Relaxed surfaces of Mg4Cu4NiO9 (Cm)

Miller indices refer to the conventional cell with roughly a = 27.9 Å, b = 4.1 Å, c = 3.1 Å, beta = 96.4°. A slab's termination, or an adsorbate's site, needn't be the most stable one. Unless it was free, the lattice is the bulk crystal's, which may come from another functional.

A (010) slab (32 Cu, 32 Mg, 8 Ni and 72 O atoms), relaxed in HSE06+D4 with the first 72 atoms held:
144
Lattice="6.1642 0 0 -0.0386 27.673 0 0 0 20.4223" pbc="T T F"
O 0.364 7.63 5.775
O 3.446 7.63 5.775
O 0.276 4.74 5.868
O 3.358 4.74 5.868
Mg 1.868 6.153 5.856
Mg 4.95 6.153 5.856
Mg 1.989 9.118 5.89
Mg 5.071 9.118 5.89
O 0.48 10.512 5.92
O 3.562 10.512 5.92
Cu 2.892 12.26 5.916
Cu 5.974 12.26 5.916
O 1.971 13.852 5.87
O 5.053 13.852 5.87
Cu 2.895 15.439 5.923
Cu 5.977 15.439 5.923
O 0.482 17.189 5.941
O 3.564 17.189 5.941
Mg 1.988 18.575 5.928
Mg 5.07 18.575 5.928
O 0.36 20.069 5.872
O 3.442 20.069 5.872
Ni 1.845 21.511 5.922
Ni 4.927 21.511 5.922
O 0.206 22.879 5.928
O 3.289 22.879 5.928
O 1.687 1.399 5.982
O 4.769 1.399 5.982
Cu 2.453 3.113 5.969
Cu 5.535 3.113 5.969
Cu 2.434 24.534 5.999
Cu 5.516 24.534 5.999
O 1.648 26.247 5.996
O 4.73 26.247 5.996
Mg 0.094 27.657 6.012
Mg 3.176 27.657 6.012
Mg 0.492 4.7 7.927
Mg 3.575 4.7 7.927
O 1.898 6.186 7.908
O 4.98 6.186 7.908
Ni 0.349 7.614 7.87
Ni 3.431 7.614 7.87
O 1.828 9.009 7.906
O 4.91 9.009 7.906
Cu 0.731 10.6 7.887
Cu 3.813 10.6 7.887
O 0.019 12.404 7.948
O 3.101 12.404 7.948
Mg 1.551 13.843 7.876
Mg 4.633 13.843 7.876
Cu 0.727 17.085 7.918
Cu 3.809 17.085 7.918
Cu 1.462 1.523 7.963
Cu 4.544 1.523 7.963
O 2.12 3.302 8.007
O 5.202 3.302 8.007
O 0.021 15.294 7.959
O 3.103 15.294 7.959
O 1.842 18.651 7.96
O 4.924 18.651 7.96
Mg 0.345 20.07 7.954
Mg 3.427 20.07 7.954
O 1.894 21.494 7.973
O 4.976 21.494 7.973
Mg 0.467 22.959 7.984
Mg 3.549 22.959 7.984
O 2.086 24.361 8.046
O 5.168 24.361 8.046
Cu 1.426 26.14 7.978
Cu 4.508 26.14 7.978
O 0.319 27.669 8.012
O 3.401 27.669 8.012
Mg 2.016 9.109 9.933
Mg 5.098 9.109 9.933
O 0.54 10.531 9.894
O 3.623 10.531 9.894
Cu 2.914 12.309 9.923
Cu 5.996 12.309 9.923
O 1.779 13.835 9.892
O 4.861 13.835 9.892
Cu 2.916 15.359 9.941
Cu 5.998 15.359 9.941
O 0.536 17.137 9.942
O 3.618 17.137 9.942
Mg 0.056 0.005 10.013
Mg 3.138 0.005 10.013
O 1.614 1.437 9.978
O 4.696 1.437 9.978
Cu 2.298 3.243 10.006
Cu 5.38 3.243 10.006
O 0.349 4.8 9.96
O 3.431 4.8 9.96
Mg 1.921 6.223 9.966
Mg 5.003 6.223 9.966
O 0.378 7.655 9.955
O 3.46 7.655 9.955
Mg 2.007 18.545 9.987
Mg 5.089 18.545 9.987
O 0.355 20.015 10.015
O 3.437 20.015 10.015
Ni 1.897 21.458 10.046
Ni 4.98 21.458 10.046
O 0.308 22.877 10.015
O 3.39 22.877 10.015
Cu 2.271 24.446 10.037
Cu 5.353 24.446 10.037
O 1.574 26.248 9.99
O 4.656 26.248 9.99
Cu 1.372 1.58 11.948
Cu 4.454 1.58 11.948
Cu 0.859 10.693 11.884
Cu 3.941 10.693 11.884
O 0.027 12.389 11.912
O 3.109 12.389 11.912
Mg 1.555 13.825 11.875
Mg 4.637 13.825 11.875
O 0.033 15.261 11.931
O 3.115 15.261 11.931
Cu 0.849 16.966 11.928
Cu 3.931 16.966 11.928
O 0.39 0.011 12.047
O 3.472 0.011 12.047
O 2.064 3.318 11.986
O 5.146 3.318 11.986
Mg 0.484 4.733 11.981
Mg 3.567 4.733 11.981
O 1.945 6.21 12.046
O 5.027 6.21 12.046
Ni 0.358 7.669 11.989
Ni 3.44 7.669 11.989
O 1.805 9.095 11.988
O 4.887 9.095 11.988
Mg 0.335 19.997 12.045
Mg 3.417 19.997 12.045
Mg 0.459 22.958 12.019
Mg 3.542 22.958 12.019
O 2.037 24.38 12.009
O 5.119 24.38 12.009
Cu 1.335 26.116 11.96
Cu 4.417 26.116 11.96
O 1.821 18.558 12.053
O 4.903 18.558 12.053
O 1.916 21.475 12.142
O 4.998 21.475 12.142

A (010) slab with OH added as an adsorbate (32 Cu, 1 H, 32 Mg, 8 Ni and 73 O atoms, net moment 1 μB), relaxed in HSE06+D4 with the first 72 atoms held:
146
Lattice="6.1642 0 0 -0.0386 27.673 0 0 0 20.4223" pbc="T T F"
O 0.364 7.63 5.775
O 3.446 7.63 5.775
O 0.276 4.74 5.868
O 3.358 4.74 5.868
Mg 1.868 6.153 5.856
Mg 4.95 6.153 5.856
Mg 1.989 9.118 5.89
Mg 5.071 9.118 5.89
O 0.48 10.512 5.92
O 3.562 10.512 5.92
Cu 2.892 12.26 5.916
Cu 5.974 12.26 5.916
O 1.971 13.852 5.87
O 5.053 13.852 5.87
Cu 2.895 15.439 5.923
Cu 5.977 15.439 5.923
O 0.482 17.189 5.941
O 3.564 17.189 5.941
Mg 1.988 18.575 5.928
Mg 5.07 18.575 5.928
O 0.36 20.069 5.872
O 3.442 20.069 5.872
Ni 1.845 21.511 5.922
Ni 4.927 21.511 5.922
O 0.206 22.879 5.928
O 3.289 22.879 5.928
O 1.687 1.399 5.982
O 4.769 1.399 5.982
Cu 2.453 3.113 5.969
Cu 5.535 3.113 5.969
Cu 2.434 24.534 5.999
Cu 5.516 24.534 5.999
O 1.648 26.247 5.996
O 4.73 26.247 5.996
Mg 0.094 27.657 6.012
Mg 3.176 27.657 6.012
Mg 0.492 4.7 7.927
Mg 3.575 4.7 7.927
O 1.898 6.186 7.908
O 4.98 6.186 7.908
Ni 0.349 7.614 7.87
Ni 3.431 7.614 7.87
O 1.828 9.009 7.906
O 4.91 9.009 7.906
Cu 0.731 10.6 7.887
Cu 3.813 10.6 7.887
O 0.019 12.404 7.948
O 3.101 12.404 7.948
Mg 1.551 13.843 7.876
Mg 4.633 13.843 7.876
Cu 0.727 17.085 7.918
Cu 3.809 17.085 7.918
Cu 1.462 1.523 7.963
Cu 4.544 1.523 7.963
O 2.12 3.302 8.007
O 5.202 3.302 8.007
O 0.021 15.294 7.959
O 3.103 15.294 7.959
O 1.842 18.651 7.96
O 4.924 18.651 7.96
Mg 0.345 20.07 7.954
Mg 3.427 20.07 7.954
O 1.894 21.494 7.973
O 4.976 21.494 7.973
Mg 0.467 22.959 7.984
Mg 3.549 22.959 7.984
O 2.086 24.361 8.046
O 5.168 24.361 8.046
Cu 1.426 26.14 7.978
Cu 4.508 26.14 7.978
O 0.319 27.669 8.012
O 3.401 27.669 8.012
O 0.336 4.817 9.947
Mg 2.012 9.109 9.933
Mg 5.094 9.108 9.933
O 0.54 10.53 9.891
O 3.623 10.529 9.891
Cu 2.922 12.31 9.924
Cu 6.003 12.311 9.923
O 1.786 13.835 9.891
O 4.868 13.836 9.891
Cu 2.926 15.355 9.941
Cu 6.007 15.356 9.94
O 0.54 17.136 9.938
O 3.623 17.136 9.938
Mg 0.075 0.005 10.027
Mg 3.145 0.008 10.012
O 1.618 1.435 9.979
Cu 2.261 3.261 10.006
Cu 5.357 3.263 9.983
O 3.413 4.809 9.956
Mg 1.91 6.229 9.963
Mg 4.988 6.225 9.967
O 0.37 7.659 9.955
O 3.454 7.658 9.955
Mg 2.01 18.542 9.985
Mg 5.092 18.542 9.985
O 0.356 20.013 10.014
O 3.438 20.013 10.014
Ni 1.9 21.452 10.045
Ni 4.982 21.452 10.044
O 0.314 22.868 10.012
O 3.398 22.868 10.013
Cu 2.281 24.433 10.035
Cu 5.358 24.435 10.033
O 1.598 26.24 9.984
O 4.674 26.243 9.979
O 4.697 1.431 10.094
O 5.1 3.333 11.896
Cu 0.861 10.698 11.883
Cu 3.939 10.691 11.885
O 0.039 12.394 11.911
O 3.122 12.391 11.911
Mg 1.566 13.824 11.876
Mg 4.648 13.823 11.876
O 0.046 15.257 11.929
O 3.129 15.256 11.93
Cu 0.861 16.956 11.924
Cu 3.943 16.957 11.925
Cu 4.503 26.127 11.948
O 3.539 0.011 12.023
Cu 1.349 1.599 11.961
Cu 4.432 1.614 11.996
O 1.986 3.354 11.952
Mg 3.519 4.73 11.995
Mg 0.455 4.753 11.979
O 1.927 6.223 12.042
O 5.011 6.2 12.044
Ni 0.349 7.671 11.989
Ni 3.429 7.667 11.989
O 1.797 9.096 11.988
O 4.877 9.088 11.989
Mg 0.336 19.989 12.045
Mg 3.417 19.989 12.045
Mg 0.47 22.943 12.018
Mg 3.552 22.948 12.019
O 2.052 24.352 12.006
O 5.14 24.373 12.005
Cu 1.366 26.083 11.953
O 0.413 27.645 12.044
O 1.821 18.552 12.052
O 4.902 18.555 12.052
O 1.919 21.462 12.138
O 5.003 21.47 12.139
O 4.237 1.784 13.75
H 3.866 0.932 14.004

A (010) slab with OH added as an adsorbate (32 Cu, 1 H, 32 Mg, 8 Ni and 73 O atoms, net moment 1 μB), relaxed in HSE06+D4 with the first 72 atoms held:
146
Lattice="6.1642 0 0 -0.0386 27.673 0 0 0 20.4223" pbc="T T F"
O 0.364 7.63 5.775
O 3.446 7.63 5.775
O 0.276 4.74 5.868
O 3.358 4.74 5.868
Mg 1.868 6.153 5.856
Mg 4.95 6.153 5.856
Mg 1.989 9.118 5.89
Mg 5.071 9.118 5.89
O 0.48 10.512 5.92
O 3.562 10.512 5.92
Cu 2.892 12.26 5.916
Cu 5.974 12.26 5.916
O 1.971 13.852 5.87
O 5.053 13.852 5.87
Cu 2.895 15.439 5.923
Cu 5.977 15.439 5.923
O 0.482 17.189 5.941
O 3.564 17.189 5.941
Mg 1.988 18.575 5.928
Mg 5.07 18.575 5.928
O 0.36 20.069 5.872
O 3.442 20.069 5.872
Ni 1.845 21.511 5.922
Ni 4.927 21.511 5.922
O 0.206 22.879 5.928
O 3.289 22.879 5.928
O 1.687 1.399 5.982
O 4.769 1.399 5.982
Cu 2.453 3.113 5.969
Cu 5.535 3.113 5.969
Cu 2.434 24.534 5.999
Cu 5.516 24.534 5.999
O 1.648 26.247 5.996
O 4.73 26.247 5.996
Mg 0.094 27.657 6.012
Mg 3.176 27.657 6.012
Mg 0.492 4.7 7.927
Mg 3.575 4.7 7.927
O 1.898 6.186 7.908
O 4.98 6.186 7.908
Ni 0.349 7.614 7.87
Ni 3.431 7.614 7.87
O 1.828 9.009 7.906
O 4.91 9.009 7.906
Cu 0.731 10.6 7.887
Cu 3.813 10.6 7.887
O 0.019 12.404 7.948
O 3.101 12.404 7.948
Mg 1.551 13.843 7.876
Mg 4.633 13.843 7.876
Cu 0.727 17.085 7.918
Cu 3.809 17.085 7.918
Cu 1.462 1.523 7.963
Cu 4.544 1.523 7.963
O 2.12 3.302 8.007
O 5.202 3.302 8.007
O 0.021 15.294 7.959
O 3.103 15.294 7.959
O 1.842 18.651 7.96
O 4.924 18.651 7.96
Mg 0.345 20.07 7.954
Mg 3.427 20.07 7.954
O 1.894 21.494 7.973
O 4.976 21.494 7.973
Mg 0.467 22.959 7.984
Mg 3.549 22.959 7.984
O 2.086 24.361 8.046
O 5.168 24.361 8.046
Cu 1.426 26.14 7.978
Cu 4.508 26.14 7.978
O 0.319 27.669 8.012
O 3.401 27.669 8.012
O 4.715 1.389 9.924
O 3.398 7.678 9.918
Mg 1.949 9.079 9.904
Mg 5.036 9.088 9.918
O 0.505 10.523 9.917
O 3.594 10.539 9.887
Cu 2.918 12.328 9.915
Cu 5.992 12.315 9.921
O 1.777 13.844 9.888
O 4.86 13.837 9.892
Cu 2.916 15.365 9.937
Cu 5.998 15.363 9.938
O 0.537 17.136 9.938
O 3.619 17.137 9.939
Mg 0.084 0.005 10.003
Mg 3.148 0.005 10.003
O 1.664 1.453 9.971
Cu 2.456 3.209 10.043
Cu 5.524 3.16 9.969
O 3.493 4.791 10.007
Mg 1.923 6.165 10.007
Mg 4.976 6.194 9.975
O 0.326 7.672 9.952
Mg 5.085 18.55 9.985
Mg 2.002 18.55 9.986
O 0.354 20.009 10.015
O 3.436 20.009 10.016
Ni 1.894 21.456 10.043
Ni 4.976 21.455 10.045
O 0.309 22.861 10.015
O 3.384 22.867 10.015
Cu 2.27 24.445 10.038
Cu 5.36 24.432 10.034
O 1.577 26.243 9.987
O 4.669 26.225 9.991
O 0.368 4.819 10.071
Cu 0.94 10.75 11.844
Cu 4.623 1.391 11.937
O 5.539 2.995 11.858
Ni 3.297 7.728 11.949
Cu 3.875 10.697 11.87
O 0.054 12.399 11.906
O 3.107 12.405 11.91
Mg 4.642 13.841 11.877
Mg 1.559 13.855 11.874
O 0.031 15.262 11.929
O 3.118 15.258 11.928
Cu 0.831 16.975 11.927
Cu 3.922 16.966 11.926
Cu 4.37 26.04 11.943
O 0.415 0.052 12.042
Cu 1.458 1.603 11.983
O 2.393 3.265 12.049
O 1.87 6.424 12.045
O 4.666 6.528 11.99
Ni 0.251 7.686 11.971
O 4.693 9.04 11.975
O 1.801 9.084 11.978
Mg 0.334 20.002 12.046
Mg 3.418 19.997 12.047
Mg 3.534 22.945 12.019
Mg 0.459 22.955 12.02
O 5.109 24.333 12.008
O 2.032 24.383 12.009
Cu 1.343 26.135 11.961
O 3.424 27.618 12.042
O 4.9 18.547 12.054
O 1.815 18.555 12.055
O 1.911 21.469 12.141
O 4.99 21.453 12.139
Mg 0.813 4.535 12.199
Mg 4.092 4.497 12.233
O 5.608 4.75 13.617
H 5.56 5.569 14.105
